Relaxed structures: amorphous Hf48Al25La16Ti11 oxide

A learned potential made each cell by melting and quenching, and DFT then relaxed it at 0 K.

A cell of the glass, with its volume free (Al9Hf17La5O63Ti4), relaxed in r2SCAN+rVV10:
98
Lattice="10.6466 0 0 0 10.6466 0 0 0 10.6466" pbc="T T T"
La 6.205 5.776 0.048
O 1.862 1.959 0.102
Ti 8.83 7.995 0.107
O 9.849 1.38 0.275
O 8.945 5.894 0.5
Hf 5.517 2.354 0.894
O 7.266 7.855 0.994
O 4.752 4.181 1.231
O 1.794 10.219 1.32
O 7.006 0.877 1.41
Ti 0.807 1.314 1.446
La 1.434 7.742 1.409
O 4.336 0.736 1.552
Al 8.639 1.483 1.597
O 9.806 8.496 1.675
Hf 9.747 4.671 1.945
O 8.337 3.165 1.996
O 0.394 3.061 2.144
O 5.447 6.544 2.404
O 9.806 0.562 2.583
O 3.085 6.286 2.622
Al 4.367 4.986 2.705
O 0.522 5.887 2.722
O 4.921 9.278 2.896
Hf 3.07 10.521 2.914
O 8.025 5.569 2.983
Hf 7.204 7.362 2.956
O 5.606 2.443 3.111
Al 9.442 9.581 3.057
O 1.661 1.275 3.232
Hf 6.143 0.327 3.265
O 7.702 9.365 3.303
O 2.861 4.023 3.595
O 2.428 8.701 3.566
Hf 7.376 3.586 3.78
Al 1.881 5.591 3.832
Hf 4.214 7.651 3.764
O 7.677 1.558 4.076
O 9.587 3.951 4.094
Hf 0.783 2.87 4.177
O 5.421 4.588 4.195
O 4.105 0.847 4.377
O 10.146 8.905 4.512
O 6.168 7.377 4.743
Hf 4.196 2.911 4.78
O 2.69 6.581 5.121
O 0.969 4.76 5.235
O 6.13 10.361 5.27
O 4.241 8.82 5.538
O 2.256 2.46 5.668
O 10.424 2.134 5.787
O 7.682 3.789 5.781
Al 6.107 8.695 5.929
O 1.975 10.403 5.959
Hf 9.57 4.606 6.108
O 9.019 6.48 6.071
Hf 2.345 8.377 6.177
La 7.856 1.015 6.29
Hf 9.565 8.479 6.29
O 5.052 2.018 6.418
Hf 4.242 0.128 6.482
O 4.02 4.282 6.46
Ti 1.228 1.28 6.742
O 7.707 9.014 6.743
La 6.117 5.493 6.819
Hf 2.232 5.084 6.928
O 9.884 10.466 7.106
O 0.614 8.074 7.271
O 5.643 7.762 7.407
O 2.783 6.824 7.622
O 0.298 5.047 7.677
O 3.056 1.256 7.809
O 3.257 9.188 7.848
O 5.738 10.468 7.848
Ti 4.239 2.84 8.105
O 5.946 3.577 8.137
O 8.437 4.477 8.187
O 0.495 1.981 8.389
O 8.225 1.637 8.525
O 2.585 3.824 8.573
Hf 6.732 8.946 8.743
Al 4.055 7.593 8.761
Al 7.469 3.146 8.894
Al 1.223 8.329 8.949
O 4.873 5.986 9.002
Hf 9.854 0.45 9.082
O 7.974 7.131 9.137
Hf 9.737 5.603 9.263
O 0.891 10.004 9.343
Al 1.25 3.119 9.56
O 8.511 9.595 9.748
O 4.599 2.037 9.751
O 10.626 7.402 9.855
O 5.159 8.609 9.85
O 2.609 7.92 10.005
La 3.31 10.587 9.951
O 0.141 4.277 10.351
O 6.957 3.396 10.524

A cell of the glass, with its volume free (Al8Hf17La6O63Ti4), relaxed in r2SCAN+rVV10:
98
Lattice="10.919 0 0 0 10.919 0 0 0 10.919" pbc="T T T"
O 10.654 7.008 0.086
O 9.652 10.065 0.093
O 1.558 8.791 0.243
Hf 7.779 10.794 0.315
O 2.995 0.198 0.546
O 5.493 2.972 0.51
Al 4.43 1.4 0.552
O 8.213 1.75 0.836
O 1.963 4.96 0.847
O 5.325 7.769 0.837
O 0.032 2.729 0.887
Al 3.475 5.92 0.933
Hf 3.606 9.087 0.915
O 5.765 0.276 1.031
La 0.635 0.393 1.133
Al 9.211 3.141 1.19
O 9.663 4.937 1.474
O 7.549 6.792 1.537
O 4.834 5.254 1.803
O 2.972 7.289 1.89
Hf 0.964 7.831 1.956
O 3.85 2.301 2.058
Hf 0.63 4.249 2.129
Al 5.873 6.689 2.179
O 7.844 10.144 2.223
Al 5.275 3.563 2.279
O 7.058 3.885 2.407
O 10.049 8.445 2.52
O 1.802 9.458 2.69
O 4.485 9.564 2.714
Hf 9.139 6.594 2.836
O 9.567 2.843 3.035
O 0.327 6.118 2.989
O 10.504 0.249 3.099
Hf 6.063 10.761 3.089
O 1.362 2.992 3.489
O 6.894 1.61 3.696
Ti 7.946 3.246 3.797
O 5.703 7.032 3.852
Hf 9.115 9.787 3.894
Hf 3.204 2.215 4.029
O 4.931 3.357 4.119
O 8.565 5.128 4.171
O 8.54 7.771 4.353
O 4.657 0.731 4.492
Hf 10.818 1.675 4.511
O 7.013 9.734 4.593
O 1.95 0.705 4.681
La 3.124 9.526 4.672
O 9.165 0.646 5.135
Al 5.829 2.091 5.121
Hf 6.693 7.821 5.285
O 10.405 9.34 5.542
O 7.332 3.13 5.634
O 10.156 3.442 5.591
O 2.976 2.662 6.013
Ti 9.108 4.97 5.962
O 2.108 7.924 6.075
O 10.465 6.069 6.394
O 0.404 1.127 6.484
O 7.601 6.4 6.501
O 5.259 8.565 6.534
Al 2.182 1.151 6.584
Hf 0.256 7.873 6.703
O 5.638 1.751 6.889
Hf 9.673 10.87 7.012
O 7.702 0.092 7.191
O 3.121 10.674 7.213
O 5.063 5.377 7.413
Hf 7.592 2.273 7.56
O 8.572 4.25 7.628
La 0.182 3.304 7.892
La 3.727 7.257 7.915
O 9.994 9.077 8.035
O 9.434 1.679 8.126
La 4.031 3.347 8.06
La 5.709 10.426 8.063
Hf 6.914 5.563 8.173
O 2.071 1.871 8.313
O 2.111 4.866 8.305
O 1.1 7.552 8.622
O 6.475 3.587 8.826
O 5.867 7.087 9.132
Hf 2.751 0.124 9.255
O 7.12 1.174 9.52
O 0.83 10.645 9.548
O 4.31 1.404 9.654
O 10.677 4.766 9.668
O 3.916 9.361 9.662
Hf 1.387 5.904 9.807
O 8.171 6.444 9.76
Hf 10.821 8.879 9.876
O 7.103 9.289 10.015
O 3.356 6.402 10.189
Ti 7.009 2.755 10.487
Ti 6.823 7.603 10.535
Al 9.405 5.511 10.64
O 8.379 3.951 10.659

A cell of the glass, with its volume free (Al10Hf17La6O66Ti4), relaxed in r2SCAN+rVV10:
103
Lattice="10.8614 0 0 0 10.8614 0 0 0 10.8614" pbc="T T T"
O 9.656 2.2 0.359
O 9.32 8.392 0.496
O 7.202 0.408 0.7
O 3.346 0.992 0.906
Ti 0.076 1.08 0.89
O 10.684 5.117 0.916
O 7.125 3.061 0.968
O 5.511 5.802 1.158
O 8.02 5.769 1.2
Hf 3.118 3 1.422
Hf 7.853 9.45 1.582
O 9.752 0.044 1.752
Hf 9.758 6.896 1.844
Hf 8.264 1.682 2.017
O 0.65 7.95 2.017
O 0.865 2.077 2.226
Al 3.526 0.245 2.463
O 4.81 3.542 2.483
O 2.066 4.421 2.465
Hf 6.654 4.661 2.483
O 6.189 8.959 2.515
O 2.984 9.471 2.546
La 4.528 7.391 2.611
Ti 0.24 4.097 2.697
O 9.4 3.142 2.901
O 5.146 0.61 2.985
O 8.772 8.17 3.028
O 7.795 10.857 3.223
O 3.015 1.738 3.387
O 10.499 5.773 3.44
O 7.03 2.564 3.472
O 5.562 5.688 3.845
O 2.629 6.993 3.773
Hf 1.53 8.613 3.752
O 0.838 10.536 3.948
Hf 4.989 2.375 4.124
O 8.077 4.966 4.197
Hf 6.02 10.13 4.253
Hf 1.096 1.591 4.378
O 0.624 3.608 4.475
La 9.468 10.019 4.705
O 4.836 8.657 4.801
O 9.957 1.498 4.91
Hf 8.488 2.999 4.929
La 2.391 5.204 5.036
O 10.799 7.955 5.071
Hf 9.477 6.155 5.19
O 3.802 3.357 5.519
O 5.385 0.882 5.557
O 7.393 9.801 5.618
O 6.453 3.343 5.679
O 2.31 8.937 5.816
O 7.93 7.106 5.924
O 2.294 1.118 6.012
La 6.08 5.677 6.116
O 3.954 6.462 6.315
Al 4.049 8.245 6.343
O 9.197 4.293 6.396
O 7.934 1.534 6.638
O 0.193 5.973 6.626
Al 6.22 1.933 6.696
Al 7.518 8.619 6.864
Al 2.51 10.439 6.9
O 1.526 3.695 7.006
Hf 0.606 8.074 7.179
Hf 3.129 2.602 7.272
O 9.341 8.75 7.256
Ti 10.778 4.272 7.425
O 5.896 8.043 7.369
O 4.045 9.74 7.448
O 0.948 10.086 7.67
O 5.106 2.511 7.933
O 2.306 7.466 8.05
O 10.36 1.839 8.206
Hf 8.572 0.816 8.398
O 7.383 9.878 8.408
O 3.626 4.567 8.464
O 2.551 1.044 8.553
Al 0.546 0.507 8.835
Al 3.262 6.281 8.905
O 10.817 7.831 9.118
Hf 5.277 9.2 9.056
Al 5.014 3.802 9.196
O 10.79 4.659 9.163
O 6.412 4.804 9.315
O 7.4 2.082 9.368
O 8.225 6.655 9.371
Hf 8.952 8.536 9.351
O 4.731 7.147 9.515
O 9.825 10.519 9.475
O 5.115 0.379 9.747
Al 3.234 0.352 10.112
O 3.476 9.449 10.143
La 8.673 4.196 10.285
O 2.226 6.138 10.376
Hf 6.458 6.544 10.426
O 1.245 0.213 10.497
Al 1.094 4.821 10.545
Ti 6.149 1.629 10.646
O 6.753 8.599 10.632
O 4.705 2.917 10.678
La 1.489 8.419 10.707
O 1.884 3.304 10.765

A cell of the glass, with its volume free (Al8Hf17La6O63Ti4), relaxed in r2SCAN+rVV10:
98
Lattice="10.7723 0 0 0 10.7723 0 0 0 10.7723" pbc="T T T"
Al 7.997 2.566 0.242
Hf 10.76 3.692 0.167
O 10.062 9.984 0.329
O 9.704 1.851 0.514
O 4.674 10.146 0.5
Hf 0.465 8.283 0.669
O 4.33 7.37 0.809
O 7.259 0.885 0.86
O 1.81 3.464 0.926
Al 3.044 10.687 1.088
Al 8.448 7.351 1.164
Al 8.62 10.512 1.294
O 1.689 6.618 1.439
O 2.082 9.256 1.532
O 7.323 3.53 1.587
La 5.719 5.364 1.637
O 7.836 8.965 1.562
O 10.107 4.672 1.883
O 10.113 7.49 2.161
O 3.46 1.001 2.421
O 4.299 3.627 2.483
O 7.751 6.321 2.485
Hf 3.154 7.682 2.454
La 5.881 1.913 2.703
Hf 2.5 2.811 2.695
Ti 0.503 5.795 2.817
O 9.195 10.68 2.927
O 4.396 6.433 3.336
O 1.8 4.672 3.368
Hf 8.414 4.652 3.543
O 6.164 10.324 3.469
O 0.848 1.722 3.726
O 8.747 2.726 3.889
La 7.974 8.806 3.922
O 3.405 9.088 3.918
O 1.67 7.212 4.036
O 6.485 4.005 4.135
Hf 9.721 1.162 4.331
O 10.21 5.531 4.319
O 2.947 2.736 4.833
Hf 4.763 10.271 4.799
O 0.862 10.046 5.021
La 3.514 5.196 5.057
Ti 1.968 8.599 5.147
O 5.439 1.519 5.177
Ti 1.616 1.281 5.403
O 8.144 5.55 5.468
Al 6.305 3.068 5.592
O 9.451 8.026 5.607
O 8.651 10.566 5.563
O 3.204 0.372 5.768
O 10.719 1.221 6.17
Hf 10.279 6.225 6.218
O 5.788 9.317 6.191
Al 3.959 2.075 6.27
O 5.243 6.489 6.291
O 4.914 3.701 6.522
O 1.49 5.436 6.542
O 3.302 8.392 6.468
O 7.571 2.422 6.577
Hf 10.203 9.7 6.632
O 0.83 8.062 6.763
Hf 7.036 6.03 7
O 2.223 2.197 7.11
Al 4.958 8.003 7.149
O 10.074 4.173 7.156
La 7.081 0.24 7.457
Hf 1.243 3.917 7.848
O 4.715 1.606 7.851
O 8.928 6.53 7.854
Hf 8.643 3.169 8.122
O 6.943 4.449 8.116
O 6.577 7.715 8.162
O 8.885 9.275 8.189
Hf 2.228 8.822 8.255
O 0.66 10.221 8.275
O 9.137 1.241 8.536
O 3.306 10.376 8.669
O 3.159 3.789 8.768
O 4.113 7.791 8.789
Hf 5.263 3.429 8.851
Hf 2.91 1.485 9.107
Ti 8.369 7.773 9.058
O 0.768 2.397 9.264
O 0.752 4.959 9.534
O 6.397 10.089 9.468
O 6.858 2.202 9.552
Hf 10.636 0.635 9.761
O 1.538 7.806 9.796
O 8.886 3.841 10.011
O 5.066 4.848 10.228
La 2.874 5.716 10.24
Hf 5.439 8.433 10.218
O 4.488 1.894 10.371
Al 5.818 0.664 10.457
O 9.542 7.418 10.463
O 7.069 7.258 10.619
O 1.879 0.594 10.677

A cell of the glass, with its volume free (Al9Hf17La5O63Ti4), relaxed in r2SCAN+rVV10:
98
Lattice="10.7988 0 0 0 10.7988 0 0 0 10.7988" pbc="T T T"
Al 6.969 0.106 0.027
O 2.61 1.308 0.025
O 8.29 4.011 0.033
O 7.269 9.143 0.18
Hf 6.209 4.184 0.399
Al 4.008 0.351 0.549
O 1.109 9.571 0.516
O 1.432 3.668 0.646
Hf 10.258 4.142 0.628
Hf 7.973 7.344 1.046
La 9.748 10.484 1.113
O 3.91 9.546 1.181
O 9.709 8.153 1.406
Hf 2.993 2.784 1.589
O 6.448 5.877 1.609
O 7.369 0.539 1.682
O 9.319 5.717 1.821
Hf 2.242 8.461 1.755
O 1.346 6.605 1.913
O 4.397 1.283 2.036
O 9.963 2.812 2.158
O 6.487 3.226 2.164
O 3.536 4.602 2.151
O 3.756 7.342 2.729
O 6.946 8.03 2.701
O 10.701 0.307 3.114
Hf 6.189 1.319 3.089
Hf 10.342 7.098 3.1
O 1.932 2.265 3.243
Al 0.206 1.988 3.296
Hf 5.477 6.655 3.337
La 8.305 4.081 3.359
Hf 2.494 5.735 3.398
O 1.039 8.643 3.356
O 0.541 5.091 3.723
O 9.379 8.894 3.767
O 6.35 10.47 4.17
Al 0.062 9.817 4.442
O 7.713 1.979 4.455
O 4.34 5.473 4.547
O 8.834 6.299 4.477
Hf 7.509 8.974 4.454
O 5.192 2.186 4.84
O 10.433 2.713 4.865
O 5.987 7.601 5.003
Al 0.613 4.168 5.229
O 2.075 6.508 5.344
La 2.985 1.421 5.477
O 1.45 10.617 5.506
O 7.241 4.23 5.637
O 2.263 3.759 5.667
O 9.693 10.78 5.7
O 0.086 8.512 5.848
Ti 6.689 2.438 5.908
Al 9.733 1.661 6.146
O 10.508 5.14 6.337
Hf 3.415 5.332 6.412
Hf 8.467 5.647 6.39
O 7.62 8.75 6.479
O 4.716 9.624 6.479
Al 5.76 8.071 6.74
Hf 0.708 6.917 6.848
O 8.337 2.142 7.084
Hf 0.219 10.128 7.199
O 0.284 1.584 7.345
O 5.79 1.379 7.427
O 6.96 6.544 7.439
O 4.55 6.837 7.354
O 4.875 4.188 7.494
O 9.528 7.005 7.74
O 3.382 1.096 7.929
O 2.098 5.841 7.866
Ti 4.876 10.546 7.935
O 8.669 4.564 8.2
Al 5.642 5.655 8.181
O 1.13 8.394 8.201
Ti 8.111 8.427 8.239
O 9.342 9.628 8.397
O 6.164 8.972 8.452
Hf 4.559 2.589 8.819
O 2.631 3.364 8.778
O 1.051 10.719 9.033
Hf 1.336 1.906 9.144
Hf 8.421 2.651 9.085
Al 9.295 5.896 9.15
O 3.633 9.603 9.15
O 6.472 3.154 9.386
Ti 1.926 9.165 9.631
O 10.384 2.667 9.871
O 5.313 5.744 9.901
O 8.1 6.98 9.853
O 8.291 0.874 10.012
O 10.743 5.575 10.046
La 2.418 5.363 10.132
O 5.356 0.506 10.173
La 5.057 8.144 10.373
O 2.701 7.638 10.604
O 4.382 3.319 10.797

A cell of the glass, with its volume free (Al10Hf17La6O64Ti3), relaxed in r2SCAN+rVV10:
100
Lattice="10.9906 0 0 0 10.9906 0 0 0 10.9906" pbc="T T T"
O 6.185 0.913 0.084
Hf 0.356 3.484 0.146
Hf 2.876 6.145 0.069
O 6.697 3.646 0.193
O 1.172 7.369 0.32
O 3.088 9.705 0.403
O 6.268 8.686 0.623
O 1.234 1.481 0.683
O 4.769 5.756 0.699
Al 5.449 2.405 0.78
O 1.871 4.621 0.84
O 9.304 6.347 1.275
O 10.931 9.508 1.379
O 3.97 1.569 1.746
Hf 7.854 7.832 1.694
Hf 1.747 8.818 1.713
O 8.476 1.308 1.784
La 8.318 4.156 1.83
La 5.136 10.305 1.809
O 3.055 7.202 1.864
Ti 9.784 10.903 1.87
Ti 2.151 1.076 2.187
O 10.808 3.685 2.156
O 5.898 2.847 2.549
O 6.925 6.058 2.451
O 8.419 9.701 2.474
Hf 4.824 6.481 2.681
O 3.734 4.675 2.907
O 2.589 10.352 2.877
O 10.938 0.851 3.034
O 5.988 8.3 3.024
Ti 4.131 2.971 3.26
La 1.44 5.409 3.257
O 2.279 2.421 3.375
Al 10.623 2.532 3.48
O 0.869 8.072 3.525
O 8.527 7.586 3.74
O 6.262 10.951 3.901
O 8.991 3.085 3.981
Al 7.129 6.458 4.284
O 3.552 7.201 4.308
Hf 7.318 9.339 4.357
O 5.53 5.618 4.497
La 7.013 1.97 4.754
Hf 10.336 7.926 4.76
O 0.366 3.305 4.877
O 10.61 5.992 4.887
O 4.677 2.561 4.993
O 8.02 5.381 5.305
La 2.629 9.165 5.288
O 2.578 4.928 5.354
Al 4.04 5.911 5.407
O 9.037 9.664 5.446
O 6.677 7.84 5.46
O 3.485 0.063 5.838
Hf 9.607 4.264 5.753
Al 1.527 3.794 6.128
Al 3.821 1.664 6.262
O 0.379 8.557 6.348
O 8.356 2.821 6.513
O 7.077 0.236 6.865
O 2.527 2.655 6.96
O 4.463 6.349 7.023
O 0.232 4.342 7.127
La 6.961 6.428 7.268
Hf 8.751 10.243 7.426
O 2.741 8.504 7.607
O 4.699 1.791 7.817
O 9.008 4.968 7.869
O 7.937 8.507 7.935
Al 0.891 8.128 7.999
O 10.319 0.294 8.125
Al 7.932 3.533 8.058
O 1.484 6.395 8.137
O 6.371 4.318 8.234
Al 3.23 6.633 8.208
Al 10.787 5.548 8.339
Hf 6.158 0.679 8.615
O 10.329 7.332 8.665
O 7.561 2.117 8.989
Hf 3.062 2.574 8.993
O 5.257 9.871 9.082
O 2.686 0.576 9.231
O 3.526 5.01 9.271
O 1.065 9.449 9.301
O 1.073 2.578 9.425
Hf 3.236 9.534 9.376
O 7.827 10.621 9.396
Hf 0.573 0.427 9.63
O 6.438 6.694 9.586
O 3.57 7.536 9.733
Hf 6.951 8.681 9.742
Hf 5.547 4.832 9.992
O 10.805 5.221 10.102
O 4.398 2.944 10.429
Hf 10.305 7.155 10.7
Hf 8.27 1.371 10.751
O 8.657 8.352 10.826
O 9.967 0.292 10.931
O 9.386 3.053 10.861
